Relaxed structures from a DFT study of Rh(CH2CHCH2)2(CH2CHCH) adsorbed on Al/Rh-terminated RhAl(110)

They can include metastable forms and reference structures, such as a clean host or a free molecule. Learned potentials proposed many of the starting structures, and made any amorphous part.

A slab (Al56C9H14Rh57), relaxed in rev-vdW-DF2 with the first 56 atoms held:
136
Lattice="14.6469 0 0 -4.8823 12.0831 0 0 0 25" pbc="T T F"
Al 3.662 0 6
Al 10.985 0 6
Rh 1.221 0.863 6
Rh 8.544 0.863 6
Al 6.103 1.726 6
Al 13.426 1.726 6
Rh 3.662 2.589 6
Rh 10.985 2.589 6
Al 1.221 3.452 6
Al 8.544 3.452 6
Rh -1.221 4.315 6
Rh 6.103 4.315 6
Al 3.662 5.178 6
Al 10.985 5.178 6
Rh 1.221 6.042 6
Rh 8.544 6.042 6
Al -1.221 6.905 6
Al 6.103 6.905 6
Rh 3.662 7.768 6
Rh 10.985 7.768 6
Al 1.221 8.631 6
Al 8.544 8.631 6
Rh -1.221 9.494 6
Rh 6.103 9.494 6
Al -3.662 10.357 6
Al 3.662 10.357 6
Rh 1.221 11.22 6
Rh 8.544 11.22 6
Al 0 0 8.114
Al 7.323 0 8.114
Rh 4.882 0.863 8.114
Rh 12.206 0.863 8.114
Al 2.441 1.726 8.114
Al 9.765 1.726 8.114
Rh 0 2.589 8.114
Rh 7.323 2.589 8.114
Al 4.882 3.452 8.114
Al 12.206 3.452 8.114
Rh 2.441 4.315 8.114
Rh 9.765 4.315 8.114
Al 0 5.178 8.114
Al 7.323 5.178 8.114
Rh -2.441 6.042 8.114
Rh 4.882 6.042 8.114
Al 2.441 6.905 8.114
Al 9.765 6.905 8.114
Rh 0 7.768 8.114
Rh 7.323 7.768 8.114
Al -2.441 8.631 8.114
Al 4.882 8.631 8.114
Rh 2.441 9.494 8.114
Rh 9.765 9.494 8.114
Al 0 10.357 8.114
Al 7.323 10.357 8.114
Rh -2.441 11.22 8.114
Rh 4.882 11.22 8.114
Rh 8.561 0.85 10.198
Rh 1.227 0.861 10.181
Al 13.435 1.72 10.232
Rh 3.686 2.556 10.206
Rh 10.964 2.621 10.206
Al 1.221 3.453 10.232
Rh -1.221 4.311 10.176
Rh 6.108 4.304 10.182
Al 3.658 5.179 10.233
Rh 1.215 6.041 10.177
Rh 8.568 6.012 10.192
Al -1.219 6.903 10.235
Al 6.102 6.91 10.228
Rh 3.667 7.765 10.175
Rh 10.984 7.769 10.178
Al 1.211 8.614 10.226
Al 8.537 8.637 10.227
Rh -1.225 9.492 10.173
Rh 6.079 9.533 10.193
Al -3.669 10.355 10.238
Rh 8.543 11.218 10.182
Rh 1.205 11.259 10.21
Al 10.991 0.002 10.251
Al 6.106 1.736 10.279
Al 8.538 3.456 10.273
Al 10.992 5.186 10.252
Al 3.654 10.353 10.25
Al -1.223 12.079 10.261
Rh 12.229 0.856 12.234
Rh 0.011 2.586 12.246
Rh 2.44 4.312 12.228
Rh -2.416 6.05 12.235
Rh 4.871 6.046 12.242
Rh 7.328 7.772 12.214
Rh 2.405 9.442 12.207
Rh 9.752 9.494 12.247
Rh -2.457 11.199 12.242
Al 9.838 1.765 12.32
Rh 7.312 2.615 12.293
Rh -0.011 7.747 12.252
Al -0.022 10.29 12.339
Al 2.378 12.059 12.344
Al 2.412 1.75 12.38
Al 4.87 3.484 12.377
Al 12.264 3.45 12.361
Rh 9.799 4.372 12.43
Al 0.011 5.169 12.439
Al 7.289 5.214 12.351
Al 2.428 6.879 12.43
Al 9.751 6.947 12.365
Al -2.453 8.624 12.431
Al 4.911 8.588 12.395
Al 7.306 10.342 12.421
Rh 4.816 11.137 12.405
Al -4.881 12.077 12.429
Rh 4.833 0.833 12.454
Rh 8.561 0.977 14.216
C 4.119 10.887 14.346
C 4.142 0.949 14.549
C 9.854 5.173 14.509
H 3.34 10.13 14.527
C 5.44 0.375 14.647
C 9.908 3.763 14.635
H 3.288 0.285 14.731
H 10.778 5.732 14.701
H 11.184 0.504 14.776
H 10.894 3.326 14.836
H 8.94 5.692 14.815
H 0.604 11.369 14.772
H 3.999 1.972 14.909
H 7.817 3.534 14.965
C 8.748 2.959 15.081
C 6.596 1.119 15.163
H 6.361 2.182 15.291
C 10.381 0.478 15.517
C 4.588 11.493 15.541
H 6.957 0.675 16.107
H 8.865 2.679 16.142
H 10.539 1.069 16.422
H 4.079 11.253 16.484

A slab (Al56C9H14Rh57), relaxed in rev-vdW-DF2 with the first 56 atoms held:
136
Lattice="14.6469 0 0 -4.8823 12.0831 0 0 0 25" pbc="T T F"
Al 3.662 0 6
Al 10.985 0 6
Rh 1.221 0.863 6
Rh 8.544 0.863 6
Al 6.103 1.726 6
Al 13.426 1.726 6
Rh 3.662 2.589 6
Rh 10.985 2.589 6
Al 1.221 3.452 6
Al 8.544 3.452 6
Rh -1.221 4.315 6
Rh 6.103 4.315 6
Al 3.662 5.178 6
Al 10.985 5.178 6
Rh 1.221 6.042 6
Rh 8.544 6.042 6
Al -1.221 6.905 6
Al 6.103 6.905 6
Rh 3.662 7.768 6
Rh 10.985 7.768 6
Al 1.221 8.631 6
Al 8.544 8.631 6
Rh -1.221 9.494 6
Rh 6.103 9.494 6
Al -3.662 10.357 6
Al 3.662 10.357 6
Rh 1.221 11.22 6
Rh 8.544 11.22 6
Al 0 0 8.114
Al 7.323 0 8.114
Rh 4.882 0.863 8.114
Rh 12.206 0.863 8.114
Al 2.441 1.726 8.114
Al 9.765 1.726 8.114
Rh 0 2.589 8.114
Rh 7.323 2.589 8.114
Al 4.882 3.452 8.114
Al 12.206 3.452 8.114
Rh 2.441 4.315 8.114
Rh 9.765 4.315 8.114
Al 0 5.178 8.114
Al 7.323 5.178 8.114
Rh -2.441 6.042 8.114
Rh 4.882 6.042 8.114
Al 2.441 6.905 8.114
Al 9.765 6.905 8.114
Rh 0 7.768 8.114
Rh 7.323 7.768 8.114
Al -2.441 8.631 8.114
Al 4.882 8.631 8.114
Rh 2.441 9.494 8.114
Rh 9.765 9.494 8.114
Al 0 10.357 8.114
Al 7.323 10.357 8.114
Rh -2.441 11.22 8.114
Rh 4.882 11.22 8.114
Rh 1.232 0.845 10.227
Rh 8.544 0.862 10.178
Al 6.116 1.725 10.218
Rh 3.654 2.596 10.189
Rh 11 2.558 10.192
Al 8.544 3.46 10.23
Rh -1.223 4.311 10.179
Rh 6.104 4.321 10.17
Al 10.98 5.186 10.233
Rh 1.242 6.02 10.186
Rh 8.539 6.047 10.178
Al -1.218 6.907 10.229
Al 6.099 6.902 10.236
Rh 3.663 7.766 10.185
Rh 10.984 7.774 10.173
Al 1.223 8.622 10.228
Al 8.542 8.627 10.231
Rh -1.242 9.527 10.204
Rh 6.103 9.493 10.176
Al 3.656 10.351 10.238
Rh 1.226 11.21 10.166
Rh 8.534 11.261 10.215
Al 6.097 12.077 10.241
Al 3.66 0.001 10.261
Al 13.418 1.726 10.267
Al 1.213 3.452 10.25
Al 3.652 5.177 10.261
Al -3.665 10.367 10.277
Rh 4.944 0.872 12.208
Rh 7.332 2.598 12.241
Rh 9.758 4.324 12.229
Rh 4.883 6.037 12.247
Rh 12.197 6.057 12.241
Rh -0.003 7.785 12.218
Rh 7.311 7.757 12.245
Rh 2.431 9.486 12.246
Rh 9.739 9.474 12.236
Rh 4.873 11.21 12.227
Al 2.506 1.765 12.339
Rh -0.06 2.619 12.258
Al 4.926 3.474 12.326
Rh 2.354 4.318 12.338
Al 7.321 10.31 12.342
Al 9.725 1.76 12.366
Al 12.163 3.487 12.362
Al -0.025 5.236 12.384
Al 7.331 5.179 12.43
Al 2.428 6.9 12.435
Al 9.752 6.901 12.429
Al -2.445 8.619 12.359
Al 4.871 8.625 12.418
Al 0.017 10.356 12.352
Rh -2.44 11.253 12.422
Al 2.451 12.078 12.424
Rh 12.14 0.846 12.454
Al 9.74 12.078 12.469
C 2.648 3.103 14.133
Rh 1.191 1.19 14.368
H 3.701 2.929 14.424
H -0.837 10.213 14.547
C -1.851 10.645 14.461
C 11.44 0.406 14.555
C 12.714 1.006 14.623
H -0.152 3.516 14.568
H 10.563 0.999 14.83
H -2.576 9.903 14.826
H 6.45 11.422 14.773
H 12.718 2.075 14.853
H 8.991 11.28 14.852
C 13.956 0.285 15.03
H 3.81 0.487 15.107
C -1.949 11.915 15.169
C 0.441 2.997 15.334
C 1.85 3.077 15.309
C 1.946 0.103 16.126
H 14.074 0.425 16.117
H -0.06 2.857 16.296
H 2.381 2.96 16.263
H -3.627 11.386 16.401
H 2.134 0.846 16.904

A slab (Al56C9H14Rh57), relaxed in rev-vdW-DF2 with the first 56 atoms held:
136
Lattice="14.6469 0 0 -4.8823 12.0831 0 0 0 25" pbc="T T F"
Al 3.662 0 6
Al 10.985 0 6
Rh 1.221 0.863 6
Rh 8.544 0.863 6
Al 6.103 1.726 6
Al 13.426 1.726 6
Rh 3.662 2.589 6
Rh 10.985 2.589 6
Al 1.221 3.452 6
Al 8.544 3.452 6
Rh -1.221 4.315 6
Rh 6.103 4.315 6
Al 3.662 5.178 6
Al 10.985 5.178 6
Rh 1.221 6.042 6
Rh 8.544 6.042 6
Al -1.221 6.905 6
Al 6.103 6.905 6
Rh 3.662 7.768 6
Rh 10.985 7.768 6
Al 1.221 8.631 6
Al 8.544 8.631 6
Rh -1.221 9.494 6
Rh 6.103 9.494 6
Al -3.662 10.357 6
Al 3.662 10.357 6
Rh 1.221 11.22 6
Rh 8.544 11.22 6
Al 0 0 8.114
Al 7.323 0 8.114
Rh 4.882 0.863 8.114
Rh 12.206 0.863 8.114
Al 2.441 1.726 8.114
Al 9.765 1.726 8.114
Rh 0 2.589 8.114
Rh 7.323 2.589 8.114
Al 4.882 3.452 8.114
Al 12.206 3.452 8.114
Rh 2.441 4.315 8.114
Rh 9.765 4.315 8.114
Al 0 5.178 8.114
Al 7.323 5.178 8.114
Rh -2.441 6.042 8.114
Rh 4.882 6.042 8.114
Al 2.441 6.905 8.114
Al 9.765 6.905 8.114
Rh 0 7.768 8.114
Rh 7.323 7.768 8.114
Al -2.441 8.631 8.114
Al 4.882 8.631 8.114
Rh 2.441 9.494 8.114
Rh 9.765 9.494 8.114
Al 0 10.357 8.114
Al 7.323 10.357 8.114
Rh -2.441 11.22 8.114
Rh 4.882 11.22 8.114
Al 3.665 0.008 10.25
Rh 1.237 0.842 10.207
Rh 8.547 0.863 10.184
Al 6.116 1.727 10.228
Rh 3.634 2.616 10.221
Rh 11.001 2.565 10.178
Al 8.552 3.453 10.234
Rh -1.212 4.298 10.189
Rh 6.104 4.314 10.176
Al 10.982 5.175 10.234
Rh 1.246 6.013 10.191
Rh 8.538 6.046 10.18
Al -1.221 6.907 10.226
Al 6.107 6.908 10.234
Rh 3.662 7.77 10.178
Rh 10.989 7.761 10.173
Al 1.211 8.633 10.226
Al 8.535 8.625 10.227
Rh -1.248 9.532 10.189
Rh 6.098 9.496 10.18
Al -3.68 10.351 10.246
Al 3.656 10.358 10.239
Rh 1.22 11.218 10.181
Rh 8.536 11.246 10.189
Al 6.093 12.078 10.25
Al 13.437 1.729 10.275
Al 1.218 3.45 10.279
Al 3.669 5.184 10.251
Rh 4.921 0.864 12.221
Rh 7.342 2.596 12.244
Rh 9.761 4.317 12.231
Rh 12.198 6.045 12.242
Rh 4.907 6.056 12.232
Rh -0.001 7.77 12.212
Rh 2.425 9.49 12.244
Rh 9.727 9.456 12.21
Rh 4.867 11.213 12.247
Rh -0.006 2.608 12.297
Rh 7.313 7.766 12.25
Rh 12.185 0.882 12.351
Al 9.765 1.74 12.416
Al 2.481 1.77 12.39
Al 4.935 3.462 12.352
Al 12.181 3.468 12.391
Rh 2.462 4.371 12.422
Al -0.034 5.207 12.352
Al 7.336 5.183 12.432
Al 2.425 6.944 12.368
Al 9.756 6.893 12.429
Al -2.426 8.597 12.376
Al 4.873 8.636 12.421
Al -0.01 10.338 12.407
Al 7.308 10.345 12.365
Rh -2.478 11.16 12.371
Al 2.448 12.08 12.421
Al 9.695 12.069 12.422
Rh 1.32 0.818 14.339
H 4.158 0.731 14.376
C -2.761 10.844 14.391
C 12.496 0.744 14.507
C 2.389 5.163 14.502
C 2.544 3.756 14.593
H 3.259 5.788 14.734
H -3.389 10.01 14.733
H 11.62 0.17 14.847
H 3.558 3.402 14.815
H 1.432 5.604 14.797
H 12.412 1.772 14.884
H 8.893 11.092 14.946
C 13.722 0.102 15.044
H 0.471 3.361 14.983
C 1.452 2.869 15.084
C 3.435 0.686 15.206
C -2.169 11.585 15.446
C -0.126 0.7 16.025
H 3.661 1.348 16.047
H 1.636 2.664 16.153
H -0.4 1.694 16.383
H -2.435 11.329 16.48
H 0.408 0.076 16.745

A slab (Al56C9H14Rh57), relaxed in rev-vdW-DF2 with the first 56 atoms held:
136
Lattice="14.6469 0 0 -4.8823 12.0831 0 0 0 25" pbc="T T F"
Al 3.662 0 6
Al 10.985 0 6
Rh 1.221 0.863 6
Rh 8.544 0.863 6
Al 6.103 1.726 6
Al 13.426 1.726 6
Rh 3.662 2.589 6
Rh 10.985 2.589 6
Al 1.221 3.452 6
Al 8.544 3.452 6
Rh -1.221 4.315 6
Rh 6.103 4.315 6
Al 3.662 5.178 6
Al 10.985 5.178 6
Rh 1.221 6.042 6
Rh 8.544 6.042 6
Al -1.221 6.905 6
Al 6.103 6.905 6
Rh 3.662 7.768 6
Rh 10.985 7.768 6
Al 1.221 8.631 6
Al 8.544 8.631 6
Rh -1.221 9.494 6
Rh 6.103 9.494 6
Al -3.662 10.357 6
Al 3.662 10.357 6
Rh 1.221 11.22 6
Rh 8.544 11.22 6
Al 0 0 8.114
Al 7.323 0 8.114
Rh 4.882 0.863 8.114
Rh 12.206 0.863 8.114
Al 2.441 1.726 8.114
Al 9.765 1.726 8.114
Rh 0 2.589 8.114
Rh 7.323 2.589 8.114
Al 4.882 3.452 8.114
Al 12.206 3.452 8.114
Rh 2.441 4.315 8.114
Rh 9.765 4.315 8.114
Al 0 5.178 8.114
Al 7.323 5.178 8.114
Rh -2.441 6.042 8.114
Rh 4.882 6.042 8.114
Al 2.441 6.905 8.114
Al 9.765 6.905 8.114
Rh 0 7.768 8.114
Rh 7.323 7.768 8.114
Al -2.441 8.631 8.114
Al 4.882 8.631 8.114
Rh 2.441 9.494 8.114
Rh 9.765 9.494 8.114
Al 0 10.357 8.114
Al 7.323 10.357 8.114
Rh -2.441 11.22 8.114
Rh 4.882 11.22 8.114
Al 10.982 -0.001 10.225
Rh 1.217 0.858 10.176
Rh 8.518 0.896 10.206
Al 13.421 1.73 10.232
Rh 3.665 2.599 10.195
Rh 10.984 2.588 10.168
Al 1.204 3.445 10.217
Rh -1.219 4.316 10.178
Rh 6.11 4.318 10.237
Al 3.663 5.174 10.241
Al 10.999 5.171 10.222
Rh 1.22 6.045 10.179
Rh 8.529 6.058 10.203
Al -1.215 6.905 10.233
Rh 3.68 7.739 10.198
Rh 10.984 7.771 10.18
Al 1.222 8.635 10.237
Al 8.557 8.638 10.232
Rh -1.223 9.492 10.18
Rh 6.134 9.453 10.194
Al -3.663 10.356 10.24
Al 3.661 10.351 10.224
Rh 1.213 11.23 10.17
Rh 8.543 11.224 10.176
Al -1.23 12.074 10.23
Al 6.096 1.737 10.272
Al 8.534 3.453 10.269
Al 6.116 6.906 10.292
Rh 4.839 0.831 12.234
Rh 12.2 0.878 12.241
Rh -0.016 2.584 12.236
Rh 2.381 4.319 12.203
Rh 9.803 4.315 12.226
Rh -2.43 6.049 12.237
Rh 0.002 7.769 12.245
Rh 2.436 9.507 12.233
Rh 9.739 9.524 12.244
Rh -2.453 11.197 12.248
Rh 4.873 11.228 12.211
Al 9.793 1.727 12.347
Al 9.826 6.871 12.32
Al 2.434 12.055 12.35
Al 14.637 0.013 12.424
Al 2.403 1.683 12.357
Rh 7.288 2.562 12.438
Al 4.845 3.413 12.426
Al 12.218 3.462 12.433
Al -0.023 5.187 12.422
Al 7.368 5.189 12.403
Rh 4.815 6.071 12.376
Al 2.41 6.94 12.424
Rh 7.384 7.819 12.42
Al -2.439 8.623 12.413
Al 4.862 8.677 12.374
Al -0.005 10.343 12.425
Al 7.284 10.423 12.36
H 3.129 3.83 14.083
C 8.725 8.026 14.3
C 7.576 1.677 14.445
Rh 5.964 4.554 14.4
C 4.594 6.202 14.441
H 9.602 7.396 14.521
H 8.918 9.09 14.51
H 8.526 1.134 14.559
C 7.476 7.448 14.651
H 6.738 1.039 14.763
C 3.87 3.904 14.915
H 4.869 7.156 14.905
H 6.688 8.127 14.991
C 7.586 2.963 15.123
H 8.537 3.503 15.092
H 8.426 5.599 15.11
C 7.422 6.049 15.135
C 4.154 5.226 15.374
H 3.732 3.094 15.638
C 6.619 3.364 16.069
H 7.051 6.048 16.172
H 5.843 2.647 16.349
H 4.178 5.452 16.447
H 6.926 4.048 16.863

A slab (Al56C9H14Rh57), relaxed in rev-vdW-DF2 with the first 56 atoms held:
136
Lattice="14.6469 0 0 -4.8823 12.0831 0 0 0 25" pbc="T T F"
Al 3.662 0 6
Al 10.985 0 6
Rh 1.221 0.863 6
Rh 8.544 0.863 6
Al 6.103 1.726 6
Al 13.426 1.726 6
Rh 3.662 2.589 6
Rh 10.985 2.589 6
Al 1.221 3.452 6
Al 8.544 3.452 6
Rh -1.221 4.315 6
Rh 6.103 4.315 6
Al 3.662 5.178 6
Al 10.985 5.178 6
Rh 1.221 6.042 6
Rh 8.544 6.042 6
Al -1.221 6.905 6
Al 6.103 6.905 6
Rh 3.662 7.768 6
Rh 10.985 7.768 6
Al 1.221 8.631 6
Al 8.544 8.631 6
Rh -1.221 9.494 6
Rh 6.103 9.494 6
Al -3.662 10.357 6
Al 3.662 10.357 6
Rh 1.221 11.22 6
Rh 8.544 11.22 6
Al 0 0 8.114
Al 7.323 0 8.114
Rh 4.882 0.863 8.114
Rh 12.206 0.863 8.114
Al 2.441 1.726 8.114
Al 9.765 1.726 8.114
Rh 0 2.589 8.114
Rh 7.323 2.589 8.114
Al 4.882 3.452 8.114
Al 12.206 3.452 8.114
Rh 2.441 4.315 8.114
Rh 9.765 4.315 8.114
Al 0 5.178 8.114
Al 7.323 5.178 8.114
Rh -2.441 6.042 8.114
Rh 4.882 6.042 8.114
Al 2.441 6.905 8.114
Al 9.765 6.905 8.114
Rh 0 7.768 8.114
Rh 7.323 7.768 8.114
Al -2.441 8.631 8.114
Al 4.882 8.631 8.114
Rh 2.441 9.494 8.114
Rh 9.765 9.494 8.114
Al 0 10.357 8.114
Al 7.323 10.357 8.114
Rh -2.441 11.22 8.114
Rh 4.882 11.22 8.114
Rh 8.559 0.84 10.197
Rh 1.224 0.863 10.18
Al 13.444 1.73 10.24
Rh 3.679 2.56 10.198
Rh 10.969 2.608 10.201
Al 1.223 3.459 10.234
Rh -1.22 4.309 10.174
Rh 6.114 4.301 10.185
Al 3.659 5.184 10.23
Rh 1.213 6.047 10.177
Rh 8.567 6.01 10.197
Al -1.217 6.906 10.235
Al 6.105 6.912 10.23
Rh 3.664 7.766 10.175
Rh 10.99 7.761 10.176
Al 1.219 8.626 10.233
Al 8.538 8.639 10.231
Rh -1.224 9.495 10.174
Rh 6.078 9.527 10.19
Al 3.646 10.341 10.243
Al -3.672 10.352 10.234
Rh 8.531 11.245 10.178
Rh 1.204 11.258 10.21
Al -1.227 12.078 10.25
Al 10.988 -0.001 10.277
Al 6.109 1.73 10.274
Al 8.539 3.451 10.285
Al 10.989 5.181 10.255
Rh 0.024 2.593 12.248
Rh 2.443 4.327 12.228
Rh -2.41 6.043 12.235
Rh 4.875 6.059 12.239
Rh -0.004 7.764 12.249
Rh 7.32 7.77 12.22
Rh 2.426 9.466 12.232
Rh 9.759 9.495 12.238
Rh -2.456 11.202 12.236
Rh 12.23 0.857 12.333
Al 9.83 1.79 12.321
Rh 7.287 2.62 12.304
Al 12.255 3.439 12.331
Rh 4.837 0.853 12.413
Al 2.422 1.754 12.38
Al 4.859 3.505 12.353
Rh 9.804 4.367 12.437
Al 0.017 5.184 12.427
Al 7.295 5.207 12.377
Al 2.436 6.901 12.432
Al 9.747 6.952 12.365
Al -2.45 8.625 12.427
Al 4.891 8.623 12.412
Al -0.012 10.31 12.353
Al 7.34 10.326 12.421
Rh 4.903 11.191 12.381
Al 2.423 12.044 12.364
Al 9.767 12.069 12.402
Rh 8.678 0.982 14.227
C 5.107 11.369 14.424
C 5.514 0.56 14.524
C 12.036 0.863 14.495
C 4.192 1.085 14.518
C 9.852 5.137 14.524
C 10.062 3.74 14.659
H 10.719 5.789 14.681
H 12.886 0.237 14.827
H 3.374 0.409 14.786
H 4.037 2.122 14.832
H 11.102 3.421 14.779
H 0.737 11.575 14.751
C 6.684 1.394 14.88
H 8.906 5.557 14.881
C 10.799 0.238 15.045
H 12.232 1.845 14.952
H 6.406 2.455 14.96
H 4.56 10.676 15.079
C 9.052 2.841 15.248
H 8.101 3.371 15.391
H 7.111 1.052 15.854
H 10.728 0.293 16.147
H 9.416 2.443 16.21
